Relaxed point defects in As2Te3 (C2/m)

Each is one defect in a periodic cell, named by the atoms that it adds and removes. Nearby atoms may have rearranged, and its site needn't be the most stable one. Unless it was free, the lattice is the bulk crystal's, which may come from another functional.

One interstitial C atom (As20CTe30, charge +2), relaxed in r2SCAN+rVV10:
51
Lattice="-0.859 0 9.9575 7.312 -10.0561 0.0209 7.312 10.0561 0.0209" pbc="T T T"
Te 5.341 1.96 0.339
Te 5.442 -5.963 0.418
Te 5.437 -2.079 0.426
Te 12.679 0.056 0.357
Te 5.299 6.046 0.596
As 9.859 -4.038 0.966
As 2.798 1.787 1.347
As 2.891 -2.106 1.446
As 10.147 0.223 1.384
As 10.207 4.11 1.461
C 11.27 -3.995 2.397
Te 7.485 4.046 2.73
Te 7.472 8.001 2.73
Te 7.53 -7.973 2.876
Te 7.72 -4.012 2.91
Te 7.547 -0.069 2.872
Te 3.632 -4.025 3.422
Te 3.609 0.055 3.409
Te 10.94 1.965 3.44
Te 11.343 -2.099 3.507
Te 4.009 4.146 3.462
As 1.1 -0.009 4.216
As 8.43 2.017 4.247
As 8.446 6.026 4.277
As 8.77 -5.97 4.378
As 8.773 -2.048 4.385
As 12.693 -0.056 5.734
As 5.469 -6.001 5.816
As 5.459 -2.033 5.818
As 5.409 2.043 5.753
As 5.151 6.023 5.781
Te 2.895 1.967 6.547
Te 9.949 -4.025 6.632
Te 2.94 -2.003 6.562
Te 10.193 0.036 6.582
Te 10.262 4.018 6.584
Te 6.433 -8.024 7.31
Te 6.423 -0.03 7.335
Te 6.246 4.046 7.284
Te 6.246 8.021 7.252
Te 6.389 -4.018 7.376
As 3.65 -4.024 8.52
As 10.76 -1.77 8.503
As 3.413 3.774 8.473
As 3.732 -0.132 8.641
As 11.062 2.145 8.651
Te 8.132 -6.342 9.388
Te 8.186 -1.748 9.448
Te 1.117 -0.119 9.593
Te 8.448 2.113 9.615
Te 8.432 6.029 9.649

One interstitial C atom (As20CTe30, charge +4), relaxed in r2SCAN+rVV10:
51
Lattice="-0.859 0 9.9575 7.312 -10.0561 0.0209 7.312 10.0561 0.0209" pbc="T T T"
Te 5.222 -2.03 0.295
Te 5.389 6.079 0.367
Te 5.339 -6.079 0.49
Te 12.691 0.024 0.469
Te 5.621 2.061 0.479
As 10.145 -3.858 1.373
As 3.011 1.859 1.378
As 2.766 -2.19 1.495
As 10.082 3.884 1.473
As 10.147 0.028 1.559
Te 7.534 -8.05 2.667
Te 7.361 3.925 2.714
Te 7.371 8.029 2.686
Te 7.45 -0.084 2.797
Te 7.522 -4.1 2.865
Te 3.594 -0.105 3.369
Te 3.786 3.985 3.448
Te 3.453 -3.999 3.476
Te 10.97 -2.017 3.502
Te 10.85 2.033 3.484
As 1.109 -0.025 4.172
As 8.252 6.028 4.216
As 8.529 -6.152 4.277
As 8.488 -2.057 4.32
As 8.356 1.967 4.292
As 4.929 2.48 5.294
As 5.19 6.24 5.717
As 5.321 -6.087 5.836
As 12.646 0.041 5.824
As 5.308 -2.267 5.875
Te 2.652 2.004 6.597
Te 10.107 3.987 6.634
Te 10.021 -3.97 6.691
Te 10.157 0.028 6.67
Te 2.85 -1.982 6.83
Te 6.204 4.113 6.958
Te 6.435 -0.184 7.073
Te 6.25 8.101 7.324
Te 6.287 -8.055 7.357
Te 6.297 -4.181 7.427
As 4.296 0.682 8.238
As 3.527 4.305 8.531
As 3.495 -4.289 8.648
As 10.922 -1.876 8.662
C 3.255 -0.905 8.73
As 10.913 1.95 8.657
Te 1.341 -0.081 9.454
Te 8.272 5.888 9.631
Te 8.42 -5.985 9.709
Te 8.332 -1.957 9.701
Te 8.357 1.926 9.688

One interstitial C atom (As20CTe30), relaxed in r2SCAN+rVV10:
51
Lattice="-0.859 0 9.9575 7.312 -10.0561 0.0209 7.312 10.0561 0.0209" pbc="T T T"
Te 12.736 0.015 0.333
Te 5.414 6.019 0.324
Te 5.282 -5.964 0.391
Te 5.188 -2.004 0.437
Te 5.262 1.952 0.407
As 10.138 -4.149 1.273
As 10.152 0.122 1.264
As 2.747 -2.008 1.429
As 2.703 2.068 1.391
As 10.035 3.96 1.405
Te 7.364 -7.972 2.768
Te 7.393 3.961 2.779
Te 7.579 -3.864 2.944
Te 7.594 -0.151 2.938
Te 11.151 -2.013 3.059
Te 7.239 8.042 3.108
Te 3.53 -4.027 3.334
Te 3.499 0.024 3.339
Te 3.615 4.021 3.333
Te 10.942 2.013 3.351
As 8.455 -5.977 4.235
As 8.473 1.956 4.238
As 1.097 0.209 4.351
As 8.454 5.825 4.389
C 12.753 -2.019 4.461
As 8.92 -1.999 4.554
As 12.897 -0.312 5.61
As 5.585 6.329 5.589
As 5.216 -2 5.757
As 5.426 -5.979 5.855
As 5.448 1.971 5.868
Te 10.385 -3.986 6.369
Te 10.387 -0.038 6.366
Te 2.708 -2.001 6.529
Te 2.904 2.026 6.531
Te 10.197 4.016 6.554
Te 6.235 -3.915 7.319
Te 6.245 -0.098 7.33
Te 6.39 -7.876 7.446
Te 6.485 8.032 7.433
Te 6.393 3.862 7.472
As 10.905 -2.023 8.415
As 3.404 -4.043 8.517
As 3.408 0.033 8.526
As 3.762 3.943 8.639
As 11.104 2.085 8.662
Te 8.273 -6.004 9.536
Te 8.424 -2.013 9.493
Te 8.284 1.981 9.541
Te 0.912 0.057 9.583
Te 8.232 5.985 9.613

One interstitial C atom (As20CTe30, charge +1, atomic moments summing to 0.6 μB), loosely relaxed in r2SCAN+rVV10:
51
Lattice="-0.859 0 9.9575 7.312 -10.0561 0.0209 7.312 10.0561 0.0209" pbc="T T T"
Te 12.691 0.027 0.341
Te 5.374 6.011 0.333
Te 5.274 -5.969 0.376
Te 5.178 -2.001 0.422
Te 5.267 1.961 0.387
As 10.103 -4.137 1.255
As 10.109 0.109 1.257
As 2.745 -2.006 1.416
As 2.721 2.077 1.392
As 10.043 3.957 1.419
Te 7.366 -7.955 2.76
Te 7.388 3.939 2.794
Te 7.572 -3.868 2.954
Te 7.579 -0.151 2.959
Te 11.183 -2.014 3.084
Te 7.254 8.041 3.13
Te 3.527 -4.014 3.306
Te 3.495 0.008 3.313
Te 10.924 2.005 3.312
Te 3.596 4.032 3.294
As 8.449 -5.975 4.247
As 1.11 0.226 4.345
As 8.473 1.949 4.261
As 8.471 5.806 4.392
C 12.768 -2.02 4.473
As 8.921 -2.002 4.557
As 12.91 -0.322 5.693
As 5.599 6.342 5.677
As 5.41 -5.984 5.844
As 5.267 -2.003 5.763
As 5.432 1.969 5.853
Te 10.385 -3.999 6.375
Te 10.381 -0.028 6.368
Te 2.766 -2.001 6.524
Te 2.883 2.028 6.526
Te 10.176 4.013 6.549
Te 6.245 -3.939 7.331
Te 6.254 -0.08 7.339
Te 6.387 -7.884 7.411
Te 6.395 3.869 7.431
Te 6.525 8.036 7.513
As 3.412 -4.036 8.514
As 10.914 -2.018 8.455
As 3.419 0.032 8.524
As 11.063 2.087 8.628
As 3.734 3.946 8.6
Te 8.308 -6 9.522
Te 8.406 -2.01 9.477
Te 8.312 1.979 9.539
Te 0.922 0.071 9.561
Te 8.236 5.967 9.592

One interstitial C atom (As20CTe30, charge +3, atomic moments summing to 0.6 μB), loosely relaxed in r2SCAN+rVV10:
51
Lattice="-0.859 0 9.9575 7.312 -10.0561 0.0209 7.312 10.0561 0.0209" pbc="T T T"
Te 5.358 -2.084 0.383
Te 5.603 2.054 0.44
Te 5.241 6.067 0.377
Te 5.38 -6.151 0.53
Te 12.652 -0.002 0.508
As 9.878 -3.853 1.376
As 3.058 1.75 1.375
As 2.843 -2.251 1.471
As 10.131 3.905 1.501
As 10.126 0.076 1.584
Te 7.277 -3.892 2.636
Te 7.408 7.994 2.638
Te 7.519 -8.182 2.749
Te 7.371 3.999 2.697
Te 7.365 0.068 2.775
Te 3.671 -0.103 3.359
Te 3.748 3.999 3.436
Te 3.494 -3.982 3.516
Te 10.806 -2.01 3.464
Te 10.819 2.032 3.508
As 8.265 -2.017 4.193
As 1.156 -0.105 4.2
As 8.264 6.033 4.227
As 8.542 -6.304 4.329
As 8.297 2.039 4.31
As 4.727 2.422 5.266
As 5.194 6.194 5.735
As 5.487 -6.077 5.901
As 12.725 -0.023 5.865
As 5.531 -2.217 5.986
Te 2.27 2.197 6.329
Te 10.211 0.031 6.622
Te 10.263 4.016 6.625
Te 10.009 -3.918 6.667
Te 3.034 -1.966 6.86
Te 6.105 4.029 6.915
Te 6.595 -0.16 7.224
Te 6.361 -8.118 7.417
Te 6.278 8.034 7.377
Te 6.464 -4.191 7.541
As 4.276 0.737 8.15
As 3.402 4.343 8.529
As 10.904 1.924 8.631
As 3.65 -4.297 8.704
As 10.863 -1.918 8.674
C 3.407 -0.904 8.764
Te 1.454 -0.132 9.429
Te 8.396 5.895 9.604
Te 8.31 -6.007 9.712
Te 8.265 -1.899 9.652
Te 8.372 2.006 9.663
